Relaxed structures from a DFT study of adsorbed atomic N on the (0001) surface of Ru (P63/mmc); unreconstructed, on the vicinal (01-19) surface with terraces 10.5 Å wide on average, between A and B steps in turn, one N per 8.1 Å of step

They can include metastable forms, forms that only their symmetry keeps from distorting, and reference structures, such as a clean host or a free molecule. Many lattices were held, and may come from another functional.

A slab (1 N and 138 Ru atoms), relaxed in PBEsol with the first 69 atoms held:
139
Lattice="8.0601 0 0 4.0301 21.3647 0 0 0 24.2" pbc="T T F"
Ru 2.687 12.112 5.488
Ru 5.373 12.112 5.488
Ru 8.06 12.112 5.488
Ru 1.343 1.81 5.565
Ru 4.03 1.81 5.565
Ru 6.717 1.81 5.565
Ru 4.03 14.392 5.949
Ru 6.717 14.392 5.949
Ru 9.403 14.392 5.949
Ru 2.687 4.09 6.026
Ru 5.373 4.09 6.026
Ru 8.06 4.09 6.026
Ru 5.373 16.673 6.41
Ru 8.06 16.673 6.41
Ru 10.747 16.673 6.41
Ru 1.343 6.371 6.487
Ru 4.03 6.371 6.487
Ru 6.717 6.371 6.487
Ru 2.687 8.651 6.949
Ru 5.373 8.651 6.949
Ru 8.06 8.651 6.949
Ru 4.03 18.954 6.872
Ru 6.717 18.954 6.872
Ru 9.403 18.954 6.872
Ru 5.373 21.234 7.333
Ru 8.06 21.234 7.333
Ru 10.747 21.234 7.333
Ru 4.03 10.932 7.41
Ru 6.717 10.932 7.41
Ru 9.403 10.932 7.41
Ru 2.687 2.15 7.794
Ru 5.373 2.15 7.794
Ru 8.06 2.15 7.794
Ru 2.687 13.213 7.871
Ru 5.373 13.213 7.871
Ru 8.06 13.213 7.871
Ru 1.343 4.431 8.255
Ru 4.03 4.431 8.255
Ru 6.717 4.431 8.255
Ru 4.03 15.493 8.332
Ru 6.717 15.493 8.332
Ru 9.403 15.493 8.332
Ru 2.687 6.711 8.717
Ru 5.373 6.711 8.717
Ru 8.06 6.711 8.717
Ru 5.373 17.774 8.793
Ru 8.06 17.774 8.793
Ru 10.747 17.774 8.793
Ru 4.03 8.992 9.178
Ru 6.717 8.992 9.178
Ru 9.403 8.992 9.178
Ru 4.03 20.054 9.255
Ru 6.717 20.054 9.255
Ru 9.403 20.054 9.255
Ru 2.687 11.272 9.639
Ru 5.373 11.272 9.639
Ru 8.06 11.272 9.639
Ru 1.343 0.97 9.716
Ru 4.03 0.97 9.716
Ru 6.717 0.97 9.716
Ru 4.03 13.553 10.1
Ru 6.717 13.553 10.1
Ru 9.403 13.553 10.1
Ru 2.687 3.251 10.177
Ru 5.373 3.251 10.177
Ru 8.06 3.251 10.177
Ru 5.373 15.834 10.562
Ru 8.06 15.834 10.562
Ru 10.747 15.834 10.562
Ru 1.345 5.533 10.634
Ru 4.03 5.532 10.636
Ru 6.715 5.533 10.634
Ru 4.03 18.123 11.011
Ru 6.717 18.124 11.01
Ru 9.404 18.124 11.01
Ru 2.689 7.821 11.093
Ru 5.371 7.821 11.093
Ru 8.06 7.824 11.102
Ru 6.726 10.119 11.549
Ru 9.394 10.119 11.549
Ru 5.372 20.414 11.495
Ru 8.06 20.417 11.494
Ru 10.748 20.414 11.495
Ru 4.03 10.114 11.56
Ru 2.686 1.311 11.965
Ru 5.374 1.311 11.965
Ru 8.06 1.314 11.965
Ru 2.692 12.397 12.037
Ru 5.368 12.397 12.037
Ru 8.06 12.37 12.049
Ru 1.344 3.588 12.424
Ru 4.03 3.585 12.425
Ru 6.716 3.588 12.424
Ru 4.03 14.67 12.481
Ru 6.712 14.66 12.511
Ru 9.408 14.66 12.511
Ru 8.06 5.849 12.865
Ru 2.685 5.862 12.874
Ru 5.375 5.862 12.874
Ru 5.377 16.932 12.944
Ru 8.06 16.94 12.942
Ru 10.743 16.932 12.944
Ru 4.03 8.128 13.333
Ru 6.71 8.152 13.327
Ru 9.411 8.152 13.327
Ru 4.03 19.216 13.397
Ru 6.719 19.217 13.399
Ru 9.402 19.217 13.399
Ru 8.06 10.449 13.839
Ru 2.677 10.452 13.84
Ru 5.383 10.452 13.84
Ru 1.345 0.164 13.882
Ru 4.03 0.162 13.877
Ru 6.716 0.164 13.882
Ru 6.763 12.771 14.211
Ru 9.357 12.771 14.211
Ru 2.684 2.426 14.27
Ru 5.376 2.426 14.27
Ru 8.06 2.428 14.273
Ru 4.03 12.75 14.307
Ru 5.371 14.992 14.639
Ru 8.06 15.004 14.644
Ru 10.749 14.992 14.639
Ru 1.342 4.681 14.724
Ru 4.03 4.694 14.725
Ru 6.718 4.681 14.724
Ru 4.03 17.313 15.095
Ru 6.714 17.318 15.099
Ru 9.406 17.318 15.099
Ru 2.688 6.989 15.163
Ru 5.372 6.989 15.163
Ru 8.06 7 15.157
N 4.03 11.054 15.274
Ru 5.371 19.468 15.501
Ru 8.06 19.47 15.504
Ru 10.749 19.468 15.501
Ru 6.762 9.118 15.62
Ru 9.358 9.118 15.62
Ru 4.03 9.129 15.66

A slab (1 N and 138 Ru atoms), relaxed in PBEsol with the first 69 atoms held:
139
Lattice="8.0601 0 0 4.0301 21.3647 0 0 0 24.2" pbc="T T F"
Ru 2.687 12.112 5.488
Ru 5.373 12.112 5.488
Ru 8.06 12.112 5.488
Ru 1.343 1.81 5.565
Ru 4.03 1.81 5.565
Ru 6.717 1.81 5.565
Ru 4.03 14.392 5.949
Ru 6.717 14.392 5.949
Ru 9.403 14.392 5.949
Ru 2.687 4.09 6.026
Ru 5.373 4.09 6.026
Ru 8.06 4.09 6.026
Ru 5.373 16.673 6.41
Ru 8.06 16.673 6.41
Ru 10.747 16.673 6.41
Ru 1.343 6.371 6.487
Ru 4.03 6.371 6.487
Ru 6.717 6.371 6.487
Ru 2.687 8.651 6.949
Ru 5.373 8.651 6.949
Ru 8.06 8.651 6.949
Ru 4.03 18.954 6.872
Ru 6.717 18.954 6.872
Ru 9.403 18.954 6.872
Ru 5.373 21.234 7.333
Ru 8.06 21.234 7.333
Ru 10.747 21.234 7.333
Ru 4.03 10.932 7.41
Ru 6.717 10.932 7.41
Ru 9.403 10.932 7.41
Ru 2.687 2.15 7.794
Ru 5.373 2.15 7.794
Ru 8.06 2.15 7.794
Ru 2.687 13.213 7.871
Ru 5.373 13.213 7.871
Ru 8.06 13.213 7.871
Ru 1.343 4.431 8.255
Ru 4.03 4.431 8.255
Ru 6.717 4.431 8.255
Ru 4.03 15.493 8.332
Ru 6.717 15.493 8.332
Ru 9.403 15.493 8.332
Ru 2.687 6.711 8.717
Ru 5.373 6.711 8.717
Ru 8.06 6.711 8.717
Ru 5.373 17.774 8.793
Ru 8.06 17.774 8.793
Ru 10.747 17.774 8.793
Ru 4.03 8.992 9.178
Ru 6.717 8.992 9.178
Ru 9.403 8.992 9.178
Ru 4.03 20.054 9.255
Ru 6.717 20.054 9.255
Ru 9.403 20.054 9.255
Ru 2.687 11.272 9.639
Ru 5.373 11.272 9.639
Ru 8.06 11.272 9.639
Ru 1.343 0.97 9.716
Ru 4.03 0.97 9.716
Ru 6.717 0.97 9.716
Ru 4.03 13.553 10.1
Ru 6.717 13.553 10.1
Ru 9.403 13.553 10.1
Ru 2.687 3.251 10.177
Ru 5.373 3.251 10.177
Ru 8.06 3.251 10.177
Ru 5.373 15.834 10.562
Ru 8.06 15.834 10.562
Ru 10.747 15.834 10.562
Ru 1.343 5.532 10.636
Ru 4.031 5.532 10.636
Ru 6.717 5.533 10.635
Ru 4.03 18.118 11.009
Ru 6.717 18.118 11.007
Ru 9.404 18.118 11.009
Ru 2.687 7.82 11.094
Ru 5.373 7.823 11.093
Ru 8.061 7.823 11.093
Ru 5.372 20.418 11.497
Ru 8.062 20.418 11.497
Ru 10.747 20.414 11.485
Ru 4.029 10.114 11.558
Ru 6.717 10.114 11.557
Ru 9.404 10.114 11.558
Ru 2.687 1.328 11.958
Ru 5.373 1.314 11.968
Ru 8.061 1.314 11.968
Ru 2.687 12.381 12.036
Ru 5.371 12.379 12.036
Ru 8.063 12.379 12.036
Ru 1.342 3.589 12.428
Ru 4.031 3.589 12.428
Ru 6.717 3.591 12.428
Ru 4.029 14.647 12.506
Ru 9.404 14.647 12.506
Ru 6.717 14.651 12.508
Ru 2.687 5.87 12.875
Ru 5.375 5.871 12.874
Ru 8.058 5.871 12.874
Ru 5.373 16.92 12.947
Ru 8.061 16.92 12.947
Ru 10.747 16.928 12.937
Ru 4.031 8.141 13.323
Ru 6.717 8.144 13.321
Ru 9.402 8.141 13.323
Ru 4.025 19.209 13.395
Ru 6.717 19.176 13.364
Ru 9.408 19.209 13.395
Ru 2.687 10.47 13.824
Ru 5.373 10.464 13.82
Ru 8.061 10.464 13.82
Ru 1.361 0.171 13.935
Ru 4.012 0.171 13.935
Ru 6.717 0.159 13.861
Ru 4.032 12.726 14.205
Ru 6.717 12.739 14.201
Ru 9.401 12.726 14.205
Ru 5.385 2.445 14.27
Ru 8.048 2.445 14.27
Ru 2.687 2.479 14.277
Ru 5.376 14.991 14.649
Ru 8.057 14.991 14.649
Ru 10.747 15.008 14.648
Ru 1.34 4.703 14.726
Ru 4.033 4.703 14.726
Ru 6.717 4.693 14.725
Ru 4.02 17.276 15.091
Ru 6.717 17.269 15.093
Ru 9.413 17.276 15.091
Ru 2.687 7.013 15.163
Ru 5.371 7.018 15.166
Ru 8.062 7.018 15.166
Ru 10.747 19.432 15.499
Ru 5.374 19.497 15.516
Ru 8.059 19.497 15.516
N 6.717 20.967 15.47
Ru 4.031 9.173 15.586
Ru 6.717 9.171 15.584
Ru 9.402 9.173 15.586

A slab (1 N and 138 Ru atoms), relaxed in PBEsol with the first 69 atoms held:
139
Lattice="8.0601 0 0 4.0301 21.3647 0 0 0 24.2" pbc="T T F"
Ru 2.687 12.112 5.488
Ru 5.373 12.112 5.488
Ru 8.06 12.112 5.488
Ru 1.343 1.81 5.565
Ru 4.03 1.81 5.565
Ru 6.717 1.81 5.565
Ru 4.03 14.392 5.949
Ru 6.717 14.392 5.949
Ru 9.403 14.392 5.949
Ru 2.687 4.09 6.026
Ru 5.373 4.09 6.026
Ru 8.06 4.09 6.026
Ru 5.373 16.673 6.41
Ru 8.06 16.673 6.41
Ru 10.747 16.673 6.41
Ru 1.343 6.371 6.487
Ru 4.03 6.371 6.487
Ru 6.717 6.371 6.487
Ru 2.687 8.651 6.949
Ru 5.373 8.651 6.949
Ru 8.06 8.651 6.949
Ru 4.03 18.954 6.872
Ru 6.717 18.954 6.872
Ru 9.403 18.954 6.872
Ru 5.373 21.234 7.333
Ru 8.06 21.234 7.333
Ru 10.747 21.234 7.333
Ru 4.03 10.932 7.41
Ru 6.717 10.932 7.41
Ru 9.403 10.932 7.41
Ru 2.687 2.15 7.794
Ru 5.373 2.15 7.794
Ru 8.06 2.15 7.794
Ru 2.687 13.213 7.871
Ru 5.373 13.213 7.871
Ru 8.06 13.213 7.871
Ru 1.343 4.431 8.255
Ru 4.03 4.431 8.255
Ru 6.717 4.431 8.255
Ru 4.03 15.493 8.332
Ru 6.717 15.493 8.332
Ru 9.403 15.493 8.332
Ru 2.687 6.711 8.717
Ru 5.373 6.711 8.717
Ru 8.06 6.711 8.717
Ru 5.373 17.774 8.793
Ru 8.06 17.774 8.793
Ru 10.747 17.774 8.793
Ru 4.03 8.992 9.178
Ru 6.717 8.992 9.178
Ru 9.403 8.992 9.178
Ru 4.03 20.054 9.255
Ru 6.717 20.054 9.255
Ru 9.403 20.054 9.255
Ru 2.687 11.272 9.639
Ru 5.373 11.272 9.639
Ru 8.06 11.272 9.639
Ru 1.343 0.97 9.716
Ru 4.03 0.97 9.716
Ru 6.717 0.97 9.716
Ru 4.03 13.553 10.1
Ru 6.717 13.553 10.1
Ru 9.403 13.553 10.1
Ru 2.687 3.251 10.177
Ru 5.373 3.251 10.177
Ru 8.06 3.251 10.177
Ru 5.373 15.834 10.562
Ru 8.06 15.834 10.562
Ru 10.747 15.834 10.562
Ru 1.346 5.53 10.63
Ru 4.028 5.53 10.63
Ru 6.717 5.527 10.635
Ru 4.03 18.121 11.009
Ru 6.717 18.122 11.008
Ru 9.404 18.121 11.009
Ru 2.687 7.821 11.1
Ru 5.373 7.823 11.089
Ru 8.061 7.823 11.089
Ru 5.375 20.415 11.494
Ru 8.058 20.415 11.494
Ru 10.747 20.413 11.495
Ru 4.032 10.112 11.58
Ru 6.717 10.117 11.561
Ru 9.401 10.112 11.58
Ru 2.687 1.311 11.965
Ru 5.372 1.311 11.966
Ru 8.061 1.311 11.966
Ru 2.687 12.381 12.038
Ru 5.372 12.385 12.035
Ru 8.061 12.385 12.035
Ru 1.342 3.586 12.429
Ru 4.031 3.586 12.429
Ru 6.717 3.576 12.425
Ru 4.03 14.653 12.515
Ru 6.717 14.661 12.509
Ru 9.403 14.653 12.515
Ru 2.687 5.867 12.867
Ru 5.37 5.858 12.866
Ru 8.064 5.858 12.866
Ru 5.373 16.93 12.942
Ru 8.061 16.93 12.942
Ru 10.747 16.93 12.943
Ru 4.027 8.129 13.313
Ru 6.717 8.138 13.299
Ru 9.406 8.129 13.313
Ru 4.032 19.214 13.397
Ru 6.717 19.213 13.398
Ru 9.402 19.214 13.397
Ru 2.687 10.457 13.809
Ru 5.381 10.485 13.821
Ru 8.053 10.485 13.821
Ru 1.342 0.162 13.88
Ru 4.031 0.162 13.88
Ru 6.717 0.159 13.883
Ru 4.029 12.738 14.203
Ru 9.404 12.738 14.203
Ru 6.717 12.756 14.207
Ru 2.687 2.427 14.27
Ru 5.369 2.421 14.273
Ru 8.064 2.421 14.273
Ru 5.374 14.998 14.649
Ru 8.06 14.998 14.649
Ru 1.339 4.698 14.724
Ru 4.034 4.698 14.724
Ru 6.717 4.685 14.717
Ru 10.747 15.003 14.651
Ru 5.416 6.975 15.142
Ru 8.018 6.975 15.142
Ru 4.029 17.312 15.098
Ru 6.717 17.307 15.096
Ru 9.404 17.312 15.098
Ru 2.687 6.989 15.265
Ru 5.373 19.464 15.5
Ru 8.06 19.464 15.5
Ru 10.747 19.466 15.498
Ru 4.083 9.118 15.649
Ru 9.35 9.118 15.649
Ru 6.717 9.163 15.553
N 2.687 8.431 16.735

A slab (1 N and 138 Ru atoms), relaxed in PBEsol with the first 69 atoms held:
139
Lattice="8.0601 0 0 4.0301 21.3647 0 0 0 24.2" pbc="T T F"
Ru 2.687 12.112 5.488
Ru 5.373 12.112 5.488
Ru 8.06 12.112 5.488
Ru 1.343 1.81 5.565
Ru 4.03 1.81 5.565
Ru 6.717 1.81 5.565
Ru 4.03 14.392 5.949
Ru 6.717 14.392 5.949
Ru 9.403 14.392 5.949
Ru 2.687 4.09 6.026
Ru 5.373 4.09 6.026
Ru 8.06 4.09 6.026
Ru 5.373 16.673 6.41
Ru 8.06 16.673 6.41
Ru 10.747 16.673 6.41
Ru 1.343 6.371 6.487
Ru 4.03 6.371 6.487
Ru 6.717 6.371 6.487
Ru 2.687 8.651 6.949
Ru 5.373 8.651 6.949
Ru 8.06 8.651 6.949
Ru 4.03 18.954 6.872
Ru 6.717 18.954 6.872
Ru 9.403 18.954 6.872
Ru 5.373 21.234 7.333
Ru 8.06 21.234 7.333
Ru 10.747 21.234 7.333
Ru 4.03 10.932 7.41
Ru 6.717 10.932 7.41
Ru 9.403 10.932 7.41
Ru 2.687 2.15 7.794
Ru 5.373 2.15 7.794
Ru 8.06 2.15 7.794
Ru 2.687 13.213 7.871
Ru 5.373 13.213 7.871
Ru 8.06 13.213 7.871
Ru 1.343 4.431 8.255
Ru 4.03 4.431 8.255
Ru 6.717 4.431 8.255
Ru 4.03 15.493 8.332
Ru 6.717 15.493 8.332
Ru 9.403 15.493 8.332
Ru 2.687 6.711 8.717
Ru 5.373 6.711 8.717
Ru 8.06 6.711 8.717
Ru 5.373 17.774 8.793
Ru 8.06 17.774 8.793
Ru 10.747 17.774 8.793
Ru 4.03 8.992 9.178
Ru 6.717 8.992 9.178
Ru 9.403 8.992 9.178
Ru 4.03 20.054 9.255
Ru 6.717 20.054 9.255
Ru 9.403 20.054 9.255
Ru 2.687 11.272 9.639
Ru 5.373 11.272 9.639
Ru 8.06 11.272 9.639
Ru 1.343 0.97 9.716
Ru 4.03 0.97 9.716
Ru 6.717 0.97 9.716
Ru 4.03 13.553 10.1
Ru 6.717 13.553 10.1
Ru 9.403 13.553 10.1
Ru 2.687 3.251 10.177
Ru 5.373 3.251 10.177
Ru 8.06 3.251 10.177
Ru 5.373 15.834 10.562
Ru 8.06 15.834 10.562
Ru 10.747 15.834 10.562
Ru 1.343 5.531 10.637
Ru 4.028 5.528 10.636
Ru 6.719 5.528 10.636
Ru 4.03 18.12 11.008
Ru 6.717 18.12 11.008
Ru 9.403 18.12 11.01
Ru 2.69 7.821 11.083
Ru 5.373 7.822 11.096
Ru 8.057 7.821 11.083
Ru 5.373 20.413 11.495
Ru 8.058 20.413 11.494
Ru 10.749 20.413 11.494
Ru 4.04 10.117 11.554
Ru 6.707 10.117 11.554
Ru 9.403 10.115 11.582
Ru 2.684 1.311 11.965
Ru 5.373 1.314 11.965
Ru 8.062 1.311 11.965
Ru 2.686 12.381 12.04
Ru 5.373 12.375 12.046
Ru 8.061 12.381 12.04
Ru 1.343 3.586 12.427
Ru 4.029 3.585 12.428
Ru 6.718 3.585 12.428
Ru 4.032 14.654 12.512
Ru 6.715 14.654 12.512
Ru 9.403 14.651 12.517
Ru 2.69 5.871 12.886
Ru 5.373 5.864 12.872
Ru 8.056 5.871 12.886
Ru 5.373 16.927 12.94
Ru 8.061 16.926 12.943
Ru 10.746 16.926 12.943
Ru 4.014 8.14 13.306
Ru 6.733 8.14 13.306
Ru 9.403 8.147 13.265
Ru 4.03 19.213 13.396
Ru 6.716 19.213 13.396
Ru 9.403 19.211 13.394
Ru 2.678 10.463 13.819
Ru 5.373 10.465 13.837
Ru 8.069 10.463 13.819
Ru 1.343 0.157 13.88
Ru 4.029 0.165 13.882
Ru 6.718 0.165 13.882
Ru 4.032 12.747 14.21
Ru 6.715 12.747 14.21
Ru 9.403 12.738 14.205
Ru 2.69 2.426 14.271
Ru 5.373 2.417 14.268
Ru 8.057 2.426 14.271
Ru 5.373 14.993 14.647
Ru 8.057 14.998 14.649
Ru 10.75 14.998 14.649
Ru 1.343 4.699 14.724
Ru 4.024 4.697 14.724
Ru 6.723 4.697 14.724
Ru 5.373 7.013 15.146
Ru 4.029 17.309 15.097
Ru 6.718 17.309 15.097
Ru 9.403 17.309 15.098
Ru 2.694 6.999 15.166
Ru 8.053 6.999 15.166
Ru 5.373 19.462 15.5
Ru 8.061 19.465 15.496
Ru 10.746 19.465 15.496
Ru 4.059 9.163 15.567
Ru 6.687 9.163 15.567
Ru 9.403 9.26 15.782
N 9.403 9.783 17.338

A slab (1 N and 138 Ru atoms), relaxed in PBEsol with the first 69 atoms held:
139
Lattice="8.0601 0 0 4.0301 21.3647 0 0 0 24.2" pbc="T T F"
Ru 2.687 12.112 5.488
Ru 5.373 12.112 5.488
Ru 8.06 12.112 5.488
Ru 1.343 1.81 5.565
Ru 4.03 1.81 5.565
Ru 6.717 1.81 5.565
Ru 4.03 14.392 5.949
Ru 6.717 14.392 5.949
Ru 9.403 14.392 5.949
Ru 2.687 4.09 6.026
Ru 5.373 4.09 6.026
Ru 8.06 4.09 6.026
Ru 5.373 16.673 6.41
Ru 8.06 16.673 6.41
Ru 10.747 16.673 6.41
Ru 1.343 6.371 6.487
Ru 4.03 6.371 6.487
Ru 6.717 6.371 6.487
Ru 2.687 8.651 6.949
Ru 5.373 8.651 6.949
Ru 8.06 8.651 6.949
Ru 4.03 18.954 6.872
Ru 6.717 18.954 6.872
Ru 9.403 18.954 6.872
Ru 5.373 21.234 7.333
Ru 8.06 21.234 7.333
Ru 10.747 21.234 7.333
Ru 4.03 10.932 7.41
Ru 6.717 10.932 7.41
Ru 9.403 10.932 7.41
Ru 2.687 2.15 7.794
Ru 5.373 2.15 7.794
Ru 8.06 2.15 7.794
Ru 2.687 13.213 7.871
Ru 5.373 13.213 7.871
Ru 8.06 13.213 7.871
Ru 1.343 4.431 8.255
Ru 4.03 4.431 8.255
Ru 6.717 4.431 8.255
Ru 4.03 15.493 8.332
Ru 6.717 15.493 8.332
Ru 9.403 15.493 8.332
Ru 2.687 6.711 8.717
Ru 5.373 6.711 8.717
Ru 8.06 6.711 8.717
Ru 5.373 17.774 8.793
Ru 8.06 17.774 8.793
Ru 10.747 17.774 8.793
Ru 4.03 8.992 9.178
Ru 6.717 8.992 9.178
Ru 9.403 8.992 9.178
Ru 4.03 20.054 9.255
Ru 6.717 20.054 9.255
Ru 9.403 20.054 9.255
Ru 2.687 11.272 9.639
Ru 5.373 11.272 9.639
Ru 8.06 11.272 9.639
Ru 1.343 0.97 9.716
Ru 4.03 0.97 9.716
Ru 6.717 0.97 9.716
Ru 4.03 13.553 10.1
Ru 6.717 13.553 10.1
Ru 9.403 13.553 10.1
Ru 2.687 3.251 10.177
Ru 5.373 3.251 10.177
Ru 8.06 3.251 10.177
Ru 5.373 15.834 10.562
Ru 8.06 15.834 10.562
Ru 10.747 15.834 10.562
Ru 1.344 5.531 10.637
Ru 4.029 5.531 10.637
Ru 6.717 5.531 10.637
Ru 4.028 18.116 11.008
Ru 6.717 18.119 11.013
Ru 9.406 18.116 11.008
Ru 2.687 7.82 11.093
Ru 5.373 7.822 11.092
Ru 8.06 7.822 11.092
Ru 5.376 20.422 11.485
Ru 8.058 20.422 11.485
Ru 10.747 20.41 11.513
Ru 4.029 10.115 11.559
Ru 6.717 10.114 11.556
Ru 9.404 10.115 11.559
Ru 2.687 1.305 11.975
Ru 5.372 1.318 11.965
Ru 8.061 1.318 11.965
Ru 2.687 12.38 12.035
Ru 5.372 12.38 12.036
Ru 8.061 12.38 12.036
Ru 1.342 3.586 12.426
Ru 4.032 3.586 12.426
Ru 6.717 3.586 12.427
Ru 4.031 14.653 12.512
Ru 6.717 14.658 12.512
Ru 9.402 14.653 12.512
Ru 2.687 5.865 12.874
Ru 5.374 5.865 12.875
Ru 8.06 5.865 12.875
Ru 10.747 16.94 12.944
Ru 5.369 16.921 12.953
Ru 8.065 16.921 12.953
Ru 4.031 8.139 13.32
Ru 6.717 8.142 13.319
Ru 9.403 8.139 13.32
Ru 4.033 19.226 13.379
Ru 6.717 19.22 13.392
Ru 9.4 19.226 13.379
Ru 2.687 10.464 13.822
Ru 5.371 10.466 13.825
Ru 8.062 10.466 13.825
Ru 6.717 0.146 13.866
Ru 1.34 0.157 13.876
Ru 4.033 0.157 13.876
Ru 4.031 12.738 14.203
Ru 6.717 12.734 14.201
Ru 9.403 12.738 14.203
Ru 2.687 2.434 14.27
Ru 5.369 2.433 14.273
Ru 8.064 2.433 14.273
Ru 5.37 14.993 14.649
Ru 8.064 14.993 14.649
Ru 1.341 4.693 14.725
Ru 4.032 4.693 14.725
Ru 6.717 4.69 14.727
Ru 10.747 15.007 14.651
Ru 4.037 17.291 15.098
Ru 6.717 17.32 15.089
Ru 9.397 17.291 15.098
Ru 2.687 7.01 15.161
Ru 5.372 7.011 15.161
Ru 8.061 7.011 15.161
Ru 5.41 19.468 15.502
Ru 8.024 19.468 15.502
Ru 4.031 9.167 15.583
Ru 6.717 9.168 15.582
Ru 9.403 9.167 15.583
Ru 10.747 19.504 15.671
N 10.747 20.064 17.221

A slab (1 N and 138 Ru atoms), relaxed in PBEsol with the first 69 atoms held:
139
Lattice="8.0601 0 0 4.0301 21.3647 0 0 0 24.2" pbc="T T F"
Ru 2.687 12.112 5.488
Ru 5.373 12.112 5.488
Ru 8.06 12.112 5.488
Ru 1.343 1.81 5.565
Ru 4.03 1.81 5.565
Ru 6.717 1.81 5.565
Ru 4.03 14.392 5.949
Ru 6.717 14.392 5.949
Ru 9.403 14.392 5.949
Ru 2.687 4.09 6.026
Ru 5.373 4.09 6.026
Ru 8.06 4.09 6.026
Ru 5.373 16.673 6.41
Ru 8.06 16.673 6.41
Ru 10.747 16.673 6.41
Ru 1.343 6.371 6.487
Ru 4.03 6.371 6.487
Ru 6.717 6.371 6.487
Ru 2.687 8.651 6.949
Ru 5.373 8.651 6.949
Ru 8.06 8.651 6.949
Ru 4.03 18.954 6.872
Ru 6.717 18.954 6.872
Ru 9.403 18.954 6.872
Ru 5.373 21.234 7.333
Ru 8.06 21.234 7.333
Ru 10.747 21.234 7.333
Ru 4.03 10.932 7.41
Ru 6.717 10.932 7.41
Ru 9.403 10.932 7.41
Ru 2.687 2.15 7.794
Ru 5.373 2.15 7.794
Ru 8.06 2.15 7.794
Ru 2.687 13.213 7.871
Ru 5.373 13.213 7.871
Ru 8.06 13.213 7.871
Ru 1.343 4.431 8.255
Ru 4.03 4.431 8.255
Ru 6.717 4.431 8.255
Ru 4.03 15.493 8.332
Ru 6.717 15.493 8.332
Ru 9.403 15.493 8.332
Ru 2.687 6.711 8.717
Ru 5.373 6.711 8.717
Ru 8.06 6.711 8.717
Ru 5.373 17.774 8.793
Ru 8.06 17.774 8.793
Ru 10.747 17.774 8.793
Ru 4.03 8.992 9.178
Ru 6.717 8.992 9.178
Ru 9.403 8.992 9.178
Ru 4.03 20.054 9.255
Ru 6.717 20.054 9.255
Ru 9.403 20.054 9.255
Ru 2.687 11.272 9.639
Ru 5.373 11.272 9.639
Ru 8.06 11.272 9.639
Ru 1.343 0.97 9.716
Ru 4.03 0.97 9.716
Ru 6.717 0.97 9.716
Ru 4.03 13.553 10.1
Ru 6.717 13.553 10.1
Ru 9.403 13.553 10.1
Ru 2.687 3.251 10.177
Ru 5.373 3.251 10.177
Ru 8.06 3.251 10.177
Ru 5.373 15.834 10.562
Ru 8.06 15.834 10.562
Ru 10.747 15.834 10.562
Ru 1.343 5.53 10.637
Ru 4.03 5.531 10.637
Ru 6.717 5.531 10.637
Ru 4.024 18.119 10.992
Ru 6.722 18.119 10.992
Ru 9.403 18.122 11.009
Ru 2.686 7.82 11.093
Ru 5.373 7.822 11.091
Ru 8.061 7.82 11.093
Ru 5.373 20.409 11.503
Ru 8.057 20.409 11.501
Ru 10.75 20.409 11.501
Ru 4.029 10.111 11.557
Ru 6.718 10.111 11.557
Ru 9.403 10.113 11.558
Ru 5.373 1.319 11.941
Ru 2.688 1.308 11.969
Ru 8.059 1.308 11.969
Ru 2.686 12.377 12.036
Ru 5.373 12.377 12.036
Ru 8.061 12.377 12.036
Ru 1.343 3.588 12.426
Ru 4.029 3.584 12.424
Ru 6.717 3.584 12.424
Ru 4.028 14.646 12.508
Ru 6.719 14.646 12.508
Ru 9.403 14.656 12.506
Ru 2.686 5.862 12.877
Ru 5.373 5.865 12.876
Ru 8.061 5.862 12.877
Ru 5.373 16.92 12.938
Ru 8.069 16.926 12.958
Ru 10.738 16.926 12.958
Ru 4.031 8.136 13.32
Ru 6.716 8.136 13.32
Ru 9.403 8.137 13.324
Ru 4.042 19.207 13.391
Ru 6.705 19.207 13.391
Ru 9.403 19.216 13.384
Ru 2.683 10.466 13.825
Ru 5.373 10.465 13.822
Ru 8.064 10.466 13.825
Ru 1.343 0.152 13.885
Ru 4.03 0.173 13.887
Ru 6.716 0.173 13.887
Ru 4.034 12.707 14.197
Ru 6.712 12.707 14.197
Ru 9.403 12.729 14.2
Ru 2.687 2.43 14.27
Ru 5.373 2.426 14.271
Ru 8.059 2.43 14.27
Ru 5.373 14.998 14.644
Ru 1.343 4.693 14.728
Ru 4.032 4.689 14.724
Ru 6.715 4.689 14.724
Ru 8.062 15.01 14.66
Ru 10.745 15.01 14.66
Ru 4.084 17.242 15.072
Ru 6.662 17.242 15.072
Ru 9.403 17.195 15.136
Ru 2.687 7.009 15.163
Ru 5.373 7.009 15.162
Ru 8.06 7.009 15.163
Ru 5.373 19.39 15.522
Ru 7.962 19.62 15.536
Ru 10.845 19.62 15.536
Ru 4.03 9.168 15.58
Ru 6.716 9.168 15.58
Ru 9.403 9.168 15.585
N 9.403 18.689 16.35
